Relaxed structures from a DFT study of the Si adatom on Si-terminated fluorite NiSi2(111)

They can include metastable forms and reference structures, such as a clean host or a free molecule. Learned potentials proposed many of the starting structures, and made any amorphous part.

A slab (Ni27Si55), relaxed in r2SCAN with the first 27 atoms held:
82
Lattice="11.4256 0 0 5.7128 9.8949 0 0 0 23" pbc="T T F"
Si 0 0 6.5
Si 3.808 0 6.5
Si 7.617 0 6.5
Si 1.904 3.298 6.5
Si 5.713 3.298 6.5
Si 9.521 3.298 6.5
Si 3.808 6.597 6.5
Si 7.617 6.597 6.5
Si 11.426 6.597 6.5
Ni 3.809 2.199 7.277
Ni 7.617 2.199 7.277
Ni 11.426 2.199 7.277
Ni 5.713 5.497 7.277
Ni 9.521 5.497 7.277
Ni 13.33 5.497 7.277
Ni 7.617 8.796 7.277
Ni 11.426 8.796 7.277
Ni 15.234 8.796 7.277
Si 1.904 1.099 8.055
Si 5.713 1.099 8.055
Si 9.521 1.099 8.055
Si 3.808 4.398 8.055
Si 7.617 4.398 8.055
Si 11.426 4.398 8.055
Si 5.713 7.696 8.055
Si 9.521 7.696 8.055
Si 13.33 7.696 8.055
Si 3.802 2.195 9.581
Si 7.624 2.195 9.581
Si 11.426 2.197 9.588
Si 5.713 5.505 9.581
Si 9.53 5.502 9.58
Si 13.321 5.502 9.58
Si 7.616 8.796 9.588
Si 11.426 8.785 9.58
Si 15.236 8.796 9.588
Ni 1.903 1.099 10.387
Ni 5.713 1.075 10.355
Ni 9.522 1.099 10.387
Ni 3.787 4.41 10.355
Ni 7.638 4.41 10.355
Ni 11.426 4.395 10.399
Ni 5.713 7.697 10.387
Ni 9.519 7.697 10.399
Ni 13.332 7.697 10.399
Si 5.713 3.298 11.033
Si 0 0 11.184
Si 3.809 0.005 11.189
Si 7.616 0.005 11.189
Si 1.909 3.297 11.189
Si 9.516 3.296 11.189
Si 3.812 6.593 11.189
Si 7.613 6.593 11.189
Si 11.426 6.597 11.184
Si 5.713 1.09 12.72
Si 3.801 4.402 12.72
Si 7.625 4.402 12.72
Si 1.905 1.1 12.767
Si 9.521 1.1 12.767
Si 11.426 4.388 12.771
Si 5.713 7.695 12.767
Si 9.513 7.701 12.771
Si 13.339 7.7 12.771
Ni 5.713 3.298 13.208
Ni 0 0 13.466
Ni 3.809 0.014 13.486
Ni 7.617 0.014 13.486
Ni 1.918 3.291 13.487
Ni 9.508 3.291 13.487
Ni 3.821 6.588 13.487
Ni 7.605 6.588 13.486
Ni 11.426 6.596 13.47
Si 11.426 2.202 14.18
Si 9.506 5.488 14.177
Si 13.345 5.488 14.177
Si 7.62 8.794 14.18
Si 11.426 8.813 14.177
Si 15.232 8.794 14.18
Si 3.914 2.259 14.298
Si 7.511 2.26 14.298
Si 5.713 5.375 14.298
Si 5.713 3.299 15.652

A slab (Ni27Si55), relaxed in r2SCAN with the first 27 atoms held:
82
Lattice="11.4256 0 0 5.7128 9.8949 0 0 0 23" pbc="T T F"
Si 0 0 6.5
Si 3.808 0 6.5
Si 7.617 0 6.5
Si 1.904 3.298 6.5
Si 5.713 3.298 6.5
Si 9.521 3.298 6.5
Si 3.808 6.597 6.5
Si 7.617 6.597 6.5
Si 11.426 6.597 6.5
Ni 3.809 2.199 7.277
Ni 7.617 2.199 7.277
Ni 11.426 2.199 7.277
Ni 5.713 5.497 7.277
Ni 9.521 5.497 7.277
Ni 13.33 5.497 7.277
Ni 7.617 8.796 7.277
Ni 11.426 8.796 7.277
Ni 15.234 8.796 7.277
Si 1.904 1.099 8.055
Si 5.713 1.099 8.055
Si 9.521 1.099 8.055
Si 3.808 4.398 8.055
Si 7.617 4.398 8.055
Si 11.426 4.398 8.055
Si 5.713 7.696 8.055
Si 9.521 7.696 8.055
Si 13.33 7.696 8.055
Si 3.808 2.199 9.575
Si 7.612 2.21 9.579
Si 11.42 2.202 9.575
Si 5.72 5.488 9.579
Si 9.534 5.505 9.59
Si 13.334 5.495 9.584
Si 7.617 8.789 9.575
Si 11.426 8.8 9.584
Si 15.227 8.791 9.576
Ni 1.898 1.096 10.364
Ni 5.708 1.111 10.388
Ni 9.507 1.106 10.364
Ni 3.816 4.388 10.388
Ni 7.637 4.41 10.404
Ni 11.437 4.388 10.398
Ni 5.712 7.681 10.364
Ni 9.518 7.711 10.398
Ni 13.327 7.694 10.384
Si 17.109 9.878 11.103
Si 3.812 0.013 11.174
Si 7.611 0 11.159
Si 1.917 3.296 11.174
Si 5.734 3.311 11.175
Si 9.537 3.292 11.19
Si 3.806 6.591 11.159
Si 7.62 6.614 11.19
Si 11.423 6.595 11.165
Si 1.837 1.061 12.665
Si 9.487 1.094 12.719
Si 5.69 7.67 12.72
Si 5.708 1.119 12.752
Si 3.823 4.385 12.752
Si 7.666 4.426 12.771
Si 11.461 4.374 12.775
Si 9.519 7.739 12.775
Si 13.319 7.69 12.753
Ni 11.421 6.594 13.447
Ni 15.218 6.572 13.447
Ni 13.301 9.894 13.447
Ni 17.068 9.854 13.357
Ni 3.772 0.065 13.468
Ni 1.942 3.234 13.468
Ni 5.788 3.342 13.465
Ni 9.559 3.288 13.486
Ni 7.626 6.635 13.487
Si 15.215 8.785 14.143
Si 11.456 2.127 14.223
Si 7.65 2.192 14.173
Si 5.723 5.529 14.173
Si 9.53 5.502 14.176
Si 13.327 5.473 14.176
Si 11.403 8.805 14.176
Si 7.57 8.859 14.223
Si 3.986 2.301 14.287
Si 2.208 1.276 15.364
